Relaxed structures from a DFT study of these cases:
- an O vacancy near the interface of amorphous SiO2 on amorphous InGaZnO4 (model 2)
- an O vacancy with added H near the interface of amorphous SiO2 on amorphous InGaZnO4 (model 2)

They can include metastable forms and reference structures, such as a clean host or a free molecule. Learned potentials proposed many of the starting structures, and made any amorphous part.

A periodic cell (Ga20HIn20O149Si35Zn20, net moment 1 μB), relaxed in r2SCAN:
245
Lattice="11 0 0 0 11 0 0 0 26.7144" pbc="T T T"
O 6.964 1.426 0.134
In 8.402 5.775 0.118
O 3.501 9.018 0.136
In 10.962 8.99 0.056
Zn 9 1.11 0.215
O 7.228 3.931 0.541
Zn 10.695 3.468 0.607
O 6.704 6.899 0.746
O 6.76 9.467 0.906
Zn 5.875 0.166 0.991
O 9.709 10.494 0.988
Ga 2.517 10.477 1.071
Zn 2.638 7.525 1.23
O 9.691 7.743 1.268
Zn 2.321 2.52 1.686
O 3.941 6.212 1.679
O 4.19 0.027 1.778
O 9.51 2.353 1.781
O 1.414 9.14 1.799
O 0.991 4.032 1.995
O 1.573 0.813 2.105
O 9.059 5.276 2.109
In 8.454 9.178 2.264
Zn 10.515 0.685 2.437
Zn 10.674 6.513 2.358
In 7.866 3.387 2.583
In 5.7 6.63 2.588
O 3.507 3.283 2.924
O 1.461 6.792 2.922
In 2.821 5.204 3.17
O 6.571 1.941 3.351
Ga 4.527 10.223 3.435
O 7.445 7.594 3.473
O 8.913 10.762 3.549
O 6.724 5.025 3.641
Ga 1.589 8.54 3.63
O 3.492 8.728 3.716
O 6.323 10.127 3.737
In 0.047 3.58 3.788
Ga 8.465 5.929 3.849
Zn 4.777 2.355 3.984
Zn 1.888 0.726 4.132
O 0.192 1.61 4.274
Ga 7.326 0.603 4.426
O 9.123 4.013 4.402
O 4.406 6.225 4.417
O 10.035 6.7 4.424
O 3.792 0.585 4.476
O 0.864 9.969 4.6
Zn 10.088 0.083 5.139
O 1.524 4.618 5.064
Zn 6.846 8.621 5.119
Ga 5.713 5.112 5.322
O 1.745 7.746 5.534
Ga 3.676 7.669 5.458
O 8.612 1.287 5.647
O 4.549 3.616 5.56
O 5.011 8.94 5.976
Ga 2.759 3.666 6.133
In 0.201 6.308 6.119
O 6.167 0.831 6.157
O 6.6 6.648 6.191
O 8.237 9.485 6.158
In 9.033 3.186 6.405
O 7.029 4.154 6.394
O 2.484 1.828 6.501
Ga 1.037 9.435 6.455
In 4.279 10.958 6.464
O 10.978 10.955 6.932
Zn 6.155 2.558 7.076
O 3.917 6.67 7.052
O 9.495 5.244 7.158
Zn 7.868 0.3 7.287
O 2.639 9.826 7.258
Ga 0.881 1.444 7.443
O 10.883 2.975 7.422
Ga 7.653 5.665 7.403
O 10.799 8.29 7.45
Zn 5.527 7.703 7.535
Ga 8.962 8.714 7.625
O 2.777 4.155 7.909
O 8.02 2.204 8.125
O 1.01 6.108 8.195
Ga 2.913 5.976 8.396
O 8.097 7.269 8.42
O 4.424 0.467 8.538
Zn 3.324 2.304 8.455
Zn 10.948 4.513 8.604
O 5.227 2.894 8.701
O 8.342 10.036 8.824
O 1.687 1.444 9.144
O 5.35 8.633 9.15
O 7.096 5.031 9.209
Ga 0.61 7.814 9.234
In 3.486 9.662 9.18
O 2.537 7.708 9.575
Ga 5.409 4.394 9.74
Ga 8.565 2.731 9.787
O 4.185 5.767 9.828
Ga 8.661 6.116 9.884
O 0.501 9.587 10.038
Zn 9.803 10.565 10.028
O 9.925 1.522 10.199
O 9.54 4.384 10.155
O 10.254 7.111 10.24
In 5.182 1.312 10.354
In 6.996 8.934 10.366
Ga 0.655 2.044 10.522
O 1.173 3.821 10.86
O 4.433 3.241 11.038
O 3.513 10.739 11.038
O 7.29 2.295 11.085
Ga 3.768 7.145 11.13
O 7.866 7.087 11.244
O 6.108 10.686 11.309
Ga 2.869 4.006 11.635
O 8.711 9.76 11.564
In 1.581 10.181 11.724
Zn 10.676 4.721 11.901
O 5.359 7.914 11.932
O 0.947 1.161 12.096
H 5.995 4.9 12.064
In 9.683 7.978 12.248
O 2.771 8.372 12.233
O 3.08 5.769 12.278
In 7.636 0.505 12.423
Zn 6.834 3.522 12.615
O 10.864 6.358 12.82
In 4.433 9.749 12.752
In 6.731 6.465 12.889
Zn 1.527 7.155 13.158
O 0.366 9.101 13.313
O 2.681 3.441 13.384
O 6.236 1.961 13.52
O 8.119 4.771 13.521
O 10.399 3.534 13.609
O 9.005 0.782 13.841
O 2.485 10.565 13.795
In 1.007 2.169 13.878
O 8.233 7.606 13.885
O 5.661 10.578 14.176
In 3.455 5.125 14.306
O 5.29 6.27 14.481
Si 1.184 9.926 14.487
Si 9.22 4.153 14.571
Si 5.662 1.086 14.768
O 0.204 0.143 14.977
Si 9.559 0.05 15.134
O 2.194 6.596 15.081
O 4.196 1.604 15.245
O 9.015 9.557 15.349
O 8.363 3.089 15.445
Si 8.215 8.17 15.401
O 1.687 2.588 15.717
O 9.872 5.104 15.738
O 4.062 8.306 15.681
Si 5.329 7.3 15.768
O 6.639 8.207 15.822
O 1.485 9.011 15.78
O 6.64 1.226 16.067
Si 2.546 7.84 16.081
Si 3.202 2.477 16.15
O 3.921 4.048 16.18
O 9.235 0.846 16.495
Si 8.036 1.922 16.505
O 8.902 7.312 16.567
O 5.132 6.29 17.023
Si 9.431 5.888 17.091
Si 4.688 4.801 17.461
O 3.181 1.983 17.673
O 2.541 7.545 17.654
O 5.952 3.938 17.881
O 8.27 5.118 17.917
O 8.023 2.479 18.019
O 10.605 6.186 18.165
O 0.762 0.806 18.4
Si 7.437 3.883 18.536
O 3.647 4.856 18.666
Si 2.029 1.796 18.786
Si 2.582 7.939 19.225
O 9.884 9.786 19.239
O 1.404 3.209 19.259
Si 10.861 0.072 19.55
O 2.999 9.476 19.477
Si 10.869 6.562 19.728
O 1.141 7.548 19.818
O 2.903 1.105 19.966
O 3.658 7.06 20.031
O 7.394 3.91 20.145
Si 3.798 5.467 20.169
O 9.915 1.149 20.329
O 9.685 7.437 20.424
O 0.123 5.159 20.519
Si 2.562 10.634 20.535
Si 9.291 9.003 20.583
O 0.963 10.542 20.627
Si 1.257 4.002 20.666
O 5.256 5.24 20.744
O 7.697 9.061 20.934
O 2.65 4.753 21.043
Si 6.492 4.447 21.386
Si 9.379 0.602 21.77
O 0.983 2.866 21.782
O 9.817 9.993 21.814
O 7.757 0.545 21.865
O 3.189 10.52 21.989
O 5.868 3.222 22.233
Si 7.232 10.017 22.195
O 7.312 5.47 22.292
O 5.641 9.871 22.289
O 10.018 1.528 22.923
Si 4.407 10.604 23.023
Si 0.448 2.258 23.173
O 4.905 1.085 23.414
O 9.595 4.974 23.413
O 8.796 7.401 23.369
Si 8.245 5.878 23.544
Si 5.315 2.625 23.612
O 7.835 9.739 23.682
O 1.362 1.197 24.007
O 3.948 3.35 24.165
O 0.459 3.465 24.23
O 0.916 5.99 24.272
Si 8.851 8.672 24.375
O 3.887 9.89 24.364
Si 10.758 4.877 24.506
O 6.467 2.842 24.744
O 3.194 7.33 24.786
O 10.294 9.168 24.827
O 7.553 5.647 24.955
Si 2.037 6.354 25.381
O 5.561 8.286 25.447
Si 3.983 8.633 25.363
Si 1.187 1.237 25.635
Si 3.45 3.502 25.697
O 8.136 8.214 25.784
O 2.739 4.938 25.896
O 10.221 4.884 26.056
O 10.765 1.794 26.181
O 2.365 2.336 26.226
O 1.519 10.775 26.231
Si 6.36 2.898 26.367
Si 6.716 8.24 26.545
O 1.283 7.126 26.584
O 4.748 3.156 26.65

A periodic cell (Ga20HIn20O149Si35Zn20, charge +3), relaxed in r2SCAN:
245
Lattice="11 0 0 0 11 0 0 0 26.7144" pbc="T T T"
O 4.715 3.12 0.017
In 8.312 5.743 0.035
O 1.287 6.987 0.062
O 3.517 9.147 0.092
In 10.93 9.158 0.072
Zn 8.966 1.189 0.225
O 6.963 1.452 0.233
Zn 10.701 3.471 0.536
O 7.185 3.963 0.608
O 6.657 6.897 0.706
Zn 5.84 0.105 0.901
O 6.793 9.467 0.882
Ga 2.505 10.573 1.079
O 9.686 10.618 1.056
Zn 2.763 7.685 1.212
O 9.805 7.901 1.337
Zn 10.986 6.385 1.639
Zn 2.355 2.589 1.65
O 3.948 6.302 1.725
O 4.19 0.087 1.771
O 9.558 2.451 1.809
O 1.474 9.176 1.794
O 1.018 4.164 1.882
O 9.139 5.405 2.035
O 1.577 0.901 2.143
In 8.478 9.263 2.268
Zn 10.524 0.772 2.471
In 7.934 3.5 2.608
In 5.753 6.652 2.579
O 1.308 6.774 3.033
O 3.376 3.326 3.076
In 2.807 5.317 3.182
O 7.472 7.676 3.417
Ga 4.527 10.205 3.393
O 6.643 2.09 3.469
O 6.838 5.116 3.643
Ga 1.549 8.539 3.61
O 8.904 10.854 3.624
In 0.166 3.61 3.677
Ga 8.657 6.127 3.745
O 3.488 8.702 3.691
O 6.334 10.181 3.675
Zn 4.783 2.351 3.881
Zn 1.886 0.793 4.198
O 0.146 1.674 4.303
O 9.298 4.165 4.336
O 3.83 0.59 4.423
Ga 7.335 0.652 4.43
O 4.427 6.188 4.454
O 0.9 9.987 4.605
O 9.796 6.939 4.884
O 1.561 4.632 5.103
Zn 6.873 8.681 5.05
Zn 10.068 0.123 5.186
Ga 5.81 5.11 5.276
Ga 3.692 7.657 5.452
O 4.7 3.551 5.618
O 1.786 7.761 5.584
O 8.601 1.392 5.816
O 5.021 8.944 5.91
O 6.182 0.76 6.094
Ga 2.833 3.597 6.06
O 8.232 9.524 6.14
In 0.254 6.317 6.152
O 6.599 6.633 6.186
O 2.407 1.794 6.271
In 9.2 3.323 6.251
O 7.164 4.127 6.396
Ga 1.069 9.44 6.449
In 4.263 10.964 6.393
Zn 6.184 2.544 6.804
O 10.994 10.95 6.92
O 3.936 6.715 7.133
Zn 7.812 0.259 7.279
O 9.515 5.229 7.337
O 2.668 9.88 7.278
Ga 0.904 1.468 7.35
Ga 7.692 5.712 7.361
O 10.88 2.996 7.464
Zn 5.566 7.754 7.469
O 10.85 8.293 7.492
Ga 9.014 8.71 7.549
O 2.983 4.066 7.84
O 1.079 6.079 8.222
O 4.519 0.673 8.418
Ga 2.935 5.879 8.362
O 8.093 7.323 8.414
O 7.338 2.004 8.517
Zn 3.399 2.34 8.681
Zn 10.956 4.516 8.739
O 8.353 10.028 8.77
O 1.745 1.412 9.019
O 5.386 8.79 9.008
O 6.979 5.133 9.117
In 3.521 9.774 9.164
Ga 0.606 7.803 9.266
O 2.542 7.787 9.684
O 9.986 1.499 9.776
Ga 8.572 2.649 9.808
In 5.884 1.239 9.947
Ga 8.643 6.098 9.853
O 4.732 2.961 10.012
Ga 5.507 4.601 10.008
Zn 9.79 10.562 9.986
O 3.825 5.503 10.08
O 0.427 9.537 10.072
O 9.365 4.334 10.247
O 10.239 7.027 10.225
In 7.056 8.869 10.203
Ga 0.652 2.07 10.309
O 1.027 3.914 10.564
O 3.381 10.696 11.002
O 7.76 7.028 11.197
O 6.094 10.582 11.183
O 7.573 2.062 11.255
Ga 2.656 4.429 11.274
Ga 3.453 7.307 11.296
O 8.68 9.693 11.489
In 1.469 10.211 11.74
O 5.185 7.889 11.811
O 0.794 1.206 11.874
O 5.934 4.655 11.921
Zn 10.381 4.685 12.118
In 9.63 7.964 12.241
H 5.194 4.142 12.311
O 2.685 5.956 12.363
O 2.689 8.558 12.522
In 7.515 0.236 12.555
In 4.443 9.819 12.602
O 3.159 3.419 12.709
Zn 7.377 3.289 12.813
In 6.547 6.584 12.838
O 10.793 6.389 12.85
O 0.242 9.223 13.323
Zn 1.364 7.27 13.426
O 6.202 1.978 13.457
In 1.517 2.12 13.562
O 10.721 3.345 13.65
O 8.524 4.554 13.58
O 2.107 0.023 13.836
O 8.161 7.507 13.815
O 8.712 0.297 14.097
O 5.65 10.61 14.051
In 3.267 5.006 14.261
O 5.183 6.217 14.399
Si 0.988 10.072 14.548
Si 5.621 1.123 14.699
Si 9.559 3.88 14.704
O 4.112 1.572 15.103
O 2.152 3.324 15.136
O 2.177 6.564 15.153
O 10.968 0.058 15.295
Si 8.182 7.864 15.412
Si 9.385 10.695 15.402
O 8.689 2.782 15.535
O 4.051 8.334 15.569
O 1.54 9.031 15.63
O 9.184 9.1 15.585
Si 5.27 7.284 15.683
O 6.609 8.153 15.701
O 10.205 4.848 15.85
O 6.5 1.356 16.029
Si 3.339 2.65 16.014
Si 2.562 7.877 16.064
O 4.308 3.991 16.169
O 8.591 6.711 16.44
Si 7.976 1.749 16.585
O 8.842 0.405 16.73
O 5.061 6.371 16.985
Si 9.611 5.666 17.14
O 2.744 2.001 17.311
Si 4.895 4.846 17.464
O 2.551 7.685 17.641
O 6.301 4.269 17.877
O 7.89 2.297 18.087
O 10.686 6.422 18.084
O 8.824 4.726 18.176
O 0.574 0.838 18.333
Si 1.855 1.813 18.639
O 3.807 4.709 18.622
Si 7.627 3.773 18.654
O 1.317 3.228 19.187
Si 2.646 7.958 19.239
O 9.851 9.788 19.273
Si 10.795 0.091 19.556
O 3.098 9.466 19.571
O 2.892 1.119 19.666
Si 10.915 6.641 19.699
O 3.728 6.981 19.909
O 1.211 7.585 19.858
Si 3.845 5.393 20.111
O 7.432 3.769 20.242
O 9.869 1.164 20.361
O 0.12 5.199 20.43
O 9.725 7.46 20.445
Si 2.592 10.732 20.449
Si 1.225 4.021 20.599
Si 9.294 9.01 20.627
O 0.992 10.623 20.562
O 5.267 5.152 20.765
O 2.644 4.728 20.944
O 7.704 9.046 20.988
Si 6.511 4.393 21.421
Si 9.362 0.614 21.809
O 0.952 2.911 21.751
O 9.835 10.013 21.847
O 7.744 0.539 21.927
O 3.24 10.848 21.902
O 7.337 5.481 22.247
Si 7.207 10.011 22.222
O 5.909 3.192 22.319
O 5.611 9.881 22.274
O 10.009 1.563 22.944
Si 4.394 10.651 22.99
Si 0.441 2.298 23.148
O 9.611 4.981 23.405
O 8.842 7.4 23.376
Si 8.255 5.885 23.5
O 4.981 1.038 23.581
Si 5.353 2.597 23.686
O 7.792 9.707 23.719
O 1.353 1.228 23.997
O 3.967 3.317 24.209
O 0.483 3.496 24.233
O 3.764 9.817 24.221
O 0.918 6.029 24.363
Si 8.851 8.669 24.377
Si 10.763 4.901 24.5
O 6.477 2.861 24.838
O 7.51 5.628 24.885
O 3.174 7.311 24.94
O 10.27 9.224 24.854
Si 3.969 8.675 25.324
O 5.56 8.377 25.422
Si 2.037 6.305 25.491
Si 1.149 1.259 25.61
Si 3.45 3.464 25.722
O 8.155 8.148 25.79
O 2.741 4.889 25.959
O 10.2 4.922 26.058
O 10.725 1.815 26.159
O 2.345 2.314 26.252
O 1.453 10.805 26.258
Si 6.334 2.9 26.445
Si 6.718 8.248 26.512

A periodic cell (Ga20HIn20O149Si35Zn20, charge +3), relaxed in r2SCAN:
245
Lattice="11 0 0 0 11 0 0 0 26.7144" pbc="T T T"
O 4.787 3.121 0.007
In 8.454 5.854 0.14
O 1.367 6.954 0.079
Zn 9.038 1.15 0.21
O 7.054 1.496 0.188
Zn 10.772 3.437 0.557
O 7.258 4.007 0.621
O 6.696 6.94 0.715
Zn 5.902 0.168 0.822
O 6.799 9.489 0.841
Ga 2.552 10.534 1.015
O 9.735 10.534 1.013
Zn 2.908 7.698 1.12
O 9.776 7.764 1.174
O 4.256 0.033 1.689
Zn 2.433 2.521 1.655
O 4.004 6.298 1.716
Zn 0.065 6.366 1.672
O 1.55 9.1 1.748
O 9.634 2.396 1.808
O 1.094 4.116 1.925
O 1.644 0.831 2.095
O 9.248 5.362 2.152
In 8.483 9.192 2.215
Zn 10.583 0.682 2.44
In 7.998 3.443 2.594
In 5.834 6.584 2.595
O 3.549 3.304 2.955
In 2.856 5.259 3.108
O 1.252 6.721 3.194
Ga 4.636 10.162 3.308
O 6.733 1.986 3.403
O 7.609 7.582 3.462
Ga 1.689 8.526 3.568
O 3.617 8.646 3.599
O 6.436 10.082 3.62
O 8.984 10.755 3.578
In 0.188 3.509 3.692
O 6.907 5.053 3.668
Zn 4.884 2.298 3.83
Ga 8.711 5.984 3.897
Zn 1.983 0.725 4.153
O 0.227 1.561 4.232
O 3.932 0.525 4.346
Ga 7.41 0.562 4.394
O 9.324 4.013 4.381
O 4.524 6.138 4.429
O 0.978 9.94 4.571
O 1.76 4.552 4.971
Zn 10.145 0.038 5.144
Zn 6.926 8.611 5.05
Ga 5.882 5.057 5.311
O 9.716 6.579 5.319
Ga 3.837 7.622 5.415
O 1.958 7.814 5.526
O 4.79 3.464 5.563
O 8.658 1.234 5.798
In 0.636 6.25 5.867
O 5.12 8.897 5.9
O 6.244 0.667 6.048
Ga 2.951 3.49 6.009
O 8.343 9.375 6.095
O 2.54 1.686 6.178
In 9.171 3.154 6.305
O 7.202 4.034 6.356
O 6.623 6.5 6.353
Ga 1.159 9.457 6.443
In 4.313 10.949 6.362
Zn 6.184 2.455 6.838
O 0.08 10.968 6.873
O 0.158 3.116 6.962
O 3.944 6.713 7.121
Zn 7.83 0.106 7.243
Ga 0.998 1.492 7.232
O 2.752 9.876 7.268
Zn 5.585 7.686 7.533
O 10.993 8.333 7.498
Ga 9.116 8.48 7.456
Ga 7.543 5.429 7.637
O 3.109 3.98 7.776
O 1.107 5.974 7.955
O 9.078 4.266 8.209
Ga 2.941 5.779 8.263
O 8.458 6.967 8.344
O 4.541 0.705 8.412
O 7.274 1.966 8.468
Zn 0.087 4.407 8.463
O 8.455 9.862 8.68
Zn 3.418 2.328 8.774
O 1.69 1.512 8.961
O 5.477 8.882 8.966
O 6.571 5.144 9.174
In 3.571 9.822 9.174
Ga 0.657 8.071 9.285
O 9.878 1.733 9.539
Ga 8.509 3.021 9.669
O 2.525 7.883 9.662
Zn 9.831 10.752 9.799
In 5.933 1.293 9.95
Ga 8.921 6.255 10.027
O 0.531 9.825 9.954
O 3.603 5.507 10.079
Ga 0.531 2.124 10.235
O 4.625 2.89 10.236
In 7.127 9.046 10.2
O 0.847 3.984 10.279
Ga 5.329 4.595 10.314
O 10.444 7.256 10.366
O 9.007 4.584 10.805
O 3.38 10.774 11.012
O 7.555 2.243 11.175
Ga 2.342 4.548 11.153
O 7.837 7.303 11.185
Ga 3.347 7.31 11.287
O 6.175 10.658 11.252
O 8.833 9.957 11.41
H 3.488 2.575 11.701
O 5.081 7.896 11.745
O 0.521 1.228 11.801
In 1.447 10.318 11.752
O 5.781 4.844 12.095
O 2.775 3.064 12.159
O 2.588 5.893 12.421
In 9.552 8.209 12.386
In 7.754 0.498 12.462
Zn 9.878 4.88 12.526
O 2.606 8.587 12.489
In 4.487 9.828 12.525
Zn 7.023 3.469 12.742
In 6.505 6.664 12.765
O 10.615 6.546 13.027
O 0.223 9.313 13.371
O 6.356 1.822 13.499
In 1.247 2.194 13.508
Zn 1.246 7.383 13.452
O 10.496 3.28 13.748
O 1.914 0.23 13.863
O 8.304 4.465 13.852
O 8.062 7.532 13.883
O 5.299 10.561 14.194
O 8.347 10.707 14.186
In 3.385 5.382 14.333
O 5.181 6.515 14.476
Si 0.868 10.225 14.603
Si 5.551 1.065 14.699
O 2.278 3.602 14.753
Si 9.365 3.718 14.874
O 4.119 1.81 14.962
O 2.148 6.837 15.157
O 10.714 0.11 15.283
Si 8.177 7.78 15.505
Si 9.215 10.49 15.495
O 8.609 2.514 15.632
O 1.562 9.308 15.714
Si 3.284 2.863 15.817
Si 5.293 7.478 15.836
O 4.069 8.519 15.794
O 9.323 8.886 15.756
O 6.678 8.263 15.912
O 10.115 4.639 15.993
O 6.327 1.256 16.108
Si 2.535 8.103 16.13
O 4.224 4.19 16.153
O 8.495 6.527 16.455
Si 7.805 1.56 16.688
O 8.608 0.173 16.815
O 2.477 2.235 17.024
O 5.076 6.466 17.075
Si 9.543 5.554 17.221
Si 4.913 4.922 17.478
O 2.427 7.767 17.679
O 6.313 4.25 17.764
O 10.619 6.375 18.112
O 0.52 0.922 18.245
O 7.758 2.187 18.162
O 8.803 4.616 18.295
Si 1.819 1.899 18.466
Si 7.544 3.698 18.667
O 3.893 4.712 18.685
O 1.333 3.265 19.169
O 9.948 9.824 19.247
O 2.949 1.134 19.348
Si 2.597 7.994 19.273
Si 10.814 0.184 19.516
O 3.07 9.493 19.609
Si 10.884 6.631 19.717
O 3.708 7.017 19.892
O 1.179 7.576 19.903
O 7.273 3.747 20.237
Si 3.847 5.44 20.151
O 9.848 1.217 20.323
Si 2.646 10.871 20.339
O 9.704 7.489 20.431
O 0.092 5.192 20.456
O 1.048 10.842 20.53
Si 1.224 4.036 20.592
Si 9.336 9.058 20.58
O 2.623 4.773 20.945
O 5.228 5.248 20.909
O 7.739 9.126 20.903
Si 6.441 4.368 21.472
O 0.991 2.909 21.737
O 3.352 0.088 21.767
Si 9.389 0.652 21.781
O 9.878 10.056 21.804
O 7.773 0.587 21.915
O 5.635 9.934 22.176
Si 7.232 10.054 22.156
O 5.821 3.12 22.291
O 7.328 5.346 22.364
O 10.049 1.578 22.926
Si 4.416 10.687 22.904
Si 0.487 2.296 23.136
O 8.796 7.366 23.344
O 9.641 4.964 23.454
Si 8.27 5.84 23.566
O 7.812 9.707 23.642
O 5.021 0.984 23.673
Si 5.361 2.561 23.705
O 1.395 1.214 23.976
O 3.743 9.727 24.026
O 3.972 3.275 24.217
O 0.534 3.481 24.236
Si 8.847 8.656 24.316
O 0.949 6.011 24.38
Si 10.803 4.875 24.534
O 6.513 2.909 24.809
O 10.292 9.167 24.776
O 3.218 7.256 24.902
O 7.608 5.64 25.002
Si 3.984 8.657 25.201
O 5.575 8.379 25.36
Si 2.086 6.264 25.491
Si 1.19 1.233 25.59
Si 3.496 3.43 25.738
O 8.149 8.209 25.746
O 2.779 4.851 25.976
O 10.775 1.797 26.148
O 10.276 4.899 26.104
O 1.461 10.763 26.215
O 2.402 2.263 26.254
Si 6.417 2.958 26.424
Si 6.718 8.266 26.473
In 10.959 9.092 26.705
O 3.527 9.161 26.672

A periodic cell (Ga20HIn20O149Si35Zn20, charge +3), relaxed in r2SCAN:
245
Lattice="11 0 0 0 11 0 0 0 26.7144" pbc="T T T"
O 3.566 9.188 0.045
O 4.694 3.134 0.058
O 1.27 6.982 0.089
In 10.916 9.194 0.108
Zn 8.961 1.253 0.209
O 6.949 1.452 0.247
Zn 10.744 3.501 0.533
O 7.18 3.953 0.616
O 6.595 6.86 0.68
Zn 5.812 0.078 0.823
O 6.781 9.456 0.812
O 9.666 10.676 1.029
Zn 2.812 7.728 1.134
Ga 2.523 10.595 1.078
O 9.857 8.016 1.488
Zn 10.995 6.442 1.64
Zn 2.39 2.591 1.7
O 3.886 6.312 1.725
O 4.201 0.109 1.755
O 9.584 2.489 1.789
O 1.544 9.16 1.782
O 1.053 4.181 1.893
O 9.153 5.466 1.966
O 1.585 0.902 2.149
In 8.431 9.376 2.247
Zn 10.527 0.804 2.473
In 7.97 3.526 2.618
In 5.695 6.692 2.574
O 3.391 3.357 3.121
In 2.773 5.351 3.204
O 1.182 6.772 3.188
O 7.434 7.762 3.314
Ga 4.569 10.239 3.386
O 6.672 2.145 3.471
O 6.864 5.174 3.608
Ga 8.584 6.242 3.576
Ga 1.63 8.556 3.594
O 6.386 10.241 3.634
O 8.932 10.936 3.61
In 0.197 3.601 3.677
O 3.568 8.704 3.658
Zn 4.822 2.389 3.887
Zn 1.918 0.802 4.212
O 0.173 1.674 4.312
O 9.325 4.154 4.288
O 3.873 0.619 4.402
Ga 7.36 0.714 4.436
O 4.444 6.208 4.442
O 0.953 9.984 4.587
Zn 6.892 8.752 5.035
O 1.633 4.64 5.094
O 9.461 6.838 5.091
Zn 10.059 0.138 5.206
Ga 5.87 5.196 5.295
Ga 3.799 7.696 5.485
O 4.822 3.605 5.633
O 1.892 7.786 5.587
O 8.613 1.447 5.833
O 5.064 9.022 5.92
O 6.67 6.814 5.968
O 6.207 0.855 6.071
Ga 2.924 3.599 6.053
In 0.429 6.338 6.074
O 8.303 9.616 6.091
O 2.471 1.803 6.227
In 9.304 3.338 6.242
In 4.303 0.042 6.403
Ga 1.135 9.483 6.435
O 7.315 4.372 6.488
Ga 8.335 6.158 6.532
Zn 6.307 2.673 6.785
O 0.031 10.968 6.895
O 9.889 5.26 7.078
O 4.095 6.708 7.132
Zn 7.781 0.316 7.291
Ga 0.975 1.469 7.331
O 2.714 9.936 7.259
O 10.96 2.977 7.439
O 10.922 8.331 7.423
Zn 5.735 7.735 7.498
Ga 9.118 8.841 7.522
O 3.063 4.075 7.816
O 8.246 7.259 8.091
O 1.213 6.167 8.218
H 6.725 4.882 8.305
Ga 3.045 5.88 8.347
O 4.546 0.729 8.431
O 7.288 2.06 8.502
Zn 0.035 4.57 8.69
O 8.387 10.062 8.749
Zn 3.398 2.386 8.765
O 5.488 8.921 8.934
O 1.771 1.381 9.007
O 6.631 5.356 9.153
Ga 0.683 7.854 9.23
In 3.568 9.842 9.156
O 9.959 1.565 9.742
O 9.23 4.448 9.741
Ga 8.637 6.218 9.663
O 2.612 7.916 9.674
Ga 8.556 2.734 9.757
Zn 9.866 10.63 9.935
In 5.875 1.301 9.995
O 0.492 9.601 10.035
O 4.7 2.974 10.103
O 3.752 5.553 10.118
O 10.226 7.163 10.125
Ga 0.646 2.109 10.253
O 1.057 3.923 10.342
Ga 5.405 4.624 10.321
In 7.052 9.033 10.251
O 7.785 7.178 11.046
O 3.424 10.79 10.994
O 7.589 2.197 11.268
Ga 2.503 4.534 11.26
Ga 3.445 7.376 11.283
O 6.176 10.7 11.283
O 8.765 9.834 11.45
O 5.19 7.985 11.732
In 1.498 10.286 11.74
O 0.761 1.254 11.831
O 6.038 4.815 12.015
In 9.637 8.042 12.143
O 2.647 6.051 12.355
In 7.736 0.416 12.547
O 2.715 8.652 12.512
In 4.484 9.893 12.567
O 2.97 3.477 12.654
O 10.847 6.509 12.795
In 6.511 6.679 12.751
Zn 7.049 3.416 12.868
Zn 10.154 4.877 13.043
O 0.238 9.233 13.296
Zn 1.416 7.387 13.446
In 1.51 2.167 13.542
O 6.398 1.79 13.61
O 8.241 7.305 13.761
O 1.949 0.12 13.897
O 10.617 3.116 13.864
O 8.458 4.287 13.927
In 3.331 5.04 14.178
O 5.39 10.506 14.225
O 8.382 10.627 14.234
O 5.162 6.262 14.381
Si 0.893 10.088 14.574
Si 5.567 1.004 14.778
O 4.104 1.694 15.006
Si 9.457 3.473 14.988
O 2.142 3.429 15.106
O 2.207 6.595 15.117
Si 8.238 7.59 15.388
O 10.757 10.908 15.358
Si 9.246 10.322 15.527
O 1.6 9.065 15.592
O 8.657 2.291 15.695
Si 5.322 7.239 15.716
O 6.703 8.047 15.657
O 4.114 8.3 15.724
O 9.338 8.711 15.723
Si 3.309 2.712 15.965
O 10.155 4.44 16.099
Si 2.581 7.881 16.065
O 6.33 1.152 16.2
O 4.308 4.015 16.153
O 8.521 6.346 16.367
Si 7.83 1.366 16.764
O 8.605 10.962 16.861
O 5.247 6.29 17.016
O 2.681 2.006 17.227
Si 9.52 5.42 17.248
Si 4.936 4.782 17.466
O 2.474 7.632 17.634
O 6.244 4.006 17.901
O 10.548 6.291 18.143
O 7.837 2.026 18.223
O 0.542 0.818 18.328
O 8.732 4.522 18.317
Si 1.84 1.794 18.581
O 3.811 4.713 18.6
Si 7.546 3.527 18.727
O 1.315 3.198 19.175
Si 2.591 7.918 19.224
O 9.88 9.745 19.317
O 3.044 9.429 19.547
Si 10.796 0.075 19.575
O 2.904 1.083 19.571
Si 10.867 6.571 19.732
O 1.157 7.53 19.838
O 3.686 6.966 19.913
Si 3.841 5.38 20.09
O 7.328 3.561 20.308
O 9.855 1.131 20.386
Si 2.6 10.727 20.405
O 0.119 5.143 20.479
O 9.709 7.415 20.5
Si 1.241 3.976 20.596
O 1.004 10.655 20.585
O 5.275 5.155 20.735
Si 9.312 8.976 20.667
O 2.659 4.687 20.931
O 7.721 9.032 21.026
Si 6.463 4.339 21.426
O 0.996 2.853 21.744
Si 9.385 0.584 21.845
O 3.29 10.873 21.838
O 9.857 9.982 21.889
O 7.77 0.515 22.003
O 7.359 5.422 22.188
O 5.633 9.873 22.298
Si 7.229 9.985 22.266
O 5.802 3.208 22.363
O 10.047 1.538 22.968
Si 4.392 10.641 22.967
Si 0.48 2.276 23.151
O 9.612 4.934 23.385
O 8.845 7.346 23.376
Si 8.25 5.829 23.457
O 4.947 1.014 23.62
Si 5.295 2.579 23.724
O 7.799 9.648 23.765
O 1.388 1.218 24.021
O 0.522 3.497 24.214
O 3.729 9.766 24.152
O 3.913 3.293 24.252
O 0.898 6.033 24.374
Si 8.862 8.599 24.396
Si 10.762 4.881 24.482
O 7.468 5.564 24.822
O 6.43 2.846 24.863
O 10.277 9.149 24.886
O 3.161 7.292 24.975
Si 3.977 8.662 25.281
O 5.568 8.349 25.364
Si 2.01 6.295 25.511
Si 1.148 1.26 25.627
Si 3.422 3.461 25.765
O 8.167 8.042 25.81
O 2.703 4.88 25.992
O 10.178 4.905 26.032
O 10.727 1.841 26.145
O 2.337 2.301 26.299
O 1.435 10.803 26.278
Si 6.308 2.894 26.469
Si 6.701 8.206 26.484
In 8.261 5.701 26.682
